TaNb2 (Cmmm)

The starting structure is a guess, made by putting other elements into another crystal's structure, and relaxing or resizing it with learned potentials.

How was it computed?
Our DFT code relaxed the cell in r2SCAN, with our DFT code's soft PAW datasets, plane waves to 500 eV, Gaussian smearing of 0.1 eV. A copy was also relaxed with PBEsol (our DFT code).

Computing times, on virtual CPUs of a shared AMD EPYC server
Method | k-points | One run
r2SCAN (our DFT code) | 8×8×11 | 66 s on 1 CPU
PBEsol (our DFT code) | 8×8×11 | 48 s on 1 CPU
v2-sregTM (VASP) | 8×8×11 | not given
r2SCAN+D3(BJ) (our DFT code) | 8×8×11 | 61 s on 2 CPUs
HSE06 (our DFT code) | 7×7×9 | 41 s on 6 CPUs
HISS+SOC (our DFT code) | 7×7×9 | 2.5 min on 16 CPUs
One run is the wall time to compute the 6-atom cell from scratch, at fixed geometry with those k-points, plus any analysis of its bands, orbitals and charges, which differs between methods.

The plasma energy is the unscreened one, from the bands' slopes on the Fermi surface, which was sampled on a fine grid of its own, and not on the k-mesh. It is not the plasmon's energy, which is shifted by transitions between bands. Among metals that have been measured, Drude fits to optical data mostly come within 10% of such values for simple and noble metals. They are up to about 40% lower for transition metals and their compounds, and lower still for strongly correlated ones. The mean over directions is a root mean square. Spin-orbit coupling can matter with Ta: in tests on metals with 5d elements, it lowered the plasma energy by 5% typically and 17% at most. The resistivity is only the part that phonons cause in a perfect, ordered crystal, by the Boltzmann equation with harmonic phonons and no thermal expansion. In tests, half of 74 compounds measured 1.1 to 2 times r2SCAN's value, or 1.2 to 2.1 times PBEsol's, in part from their defects. A quarter measured more, carbides often several times as much, and a few about a third less than was computed. Spin-orbit coupling is left out, and can matter with Ta: in tests with Ta, W, Re, Ir and Pt, leaving it out put the resistivity 4 to 36% low. With a mean free path under about 3 nm a real metal's resistivity begins to saturate. That is left out, and may be why PBEsol puts titanium's and vanadium's about 25% high. Vanadium's is 60% high in r2SCAN, which makes its coupling too strong. The mean over directions is the inverse of the mean conductivity, and is near a polycrystal's value.

Where are the atoms?
data_TaNb2
_symmetry_space_group_name_H-M 'Cmmm'
_symmetry_Int_Tables_number 65
_cell_length_a 4.673
_cell_length_b 14.013
_cell_length_c 3.306
_cell_angle_alpha 90
_cell_angle_beta 90
_cell_angle_gamma 90
loop_
_atom_site_label
_atom_site_fract_x
_atom_site_fract_y
_atom_site_fract_z
Nb1 0 0 0
Nb2 0 0.5 0.5
Nb3 0 0.1647 0.5
Ta1 0 0.3307 0

What does the calculation predict?
Property | Method and value
Formation energy (eV/atom) | r2SCAN gives 0.000, PBEsol gives −0.002
Volume per atom (Å³) | r2SCAN gives 18.04, PBEsol gives 17.57
Resistivity from phonons at 300 K (mean over directions), in μΩ cm | r2SCAN gives 22.8, PBEsol gives 18.6
Drude plasma energy (mean over directions), in eV | r2SCAN gives 7.93, PBEsol gives 8.23

It has no band gap in r2SCAN, and the states at the Fermi level are mainly Nb d and Ta d. It has none in HSE06 or HISS+SOC either.

What is known of its stability?
At 0 K, r2SCAN finds no imaginary vibration in a supercell of 216 atoms.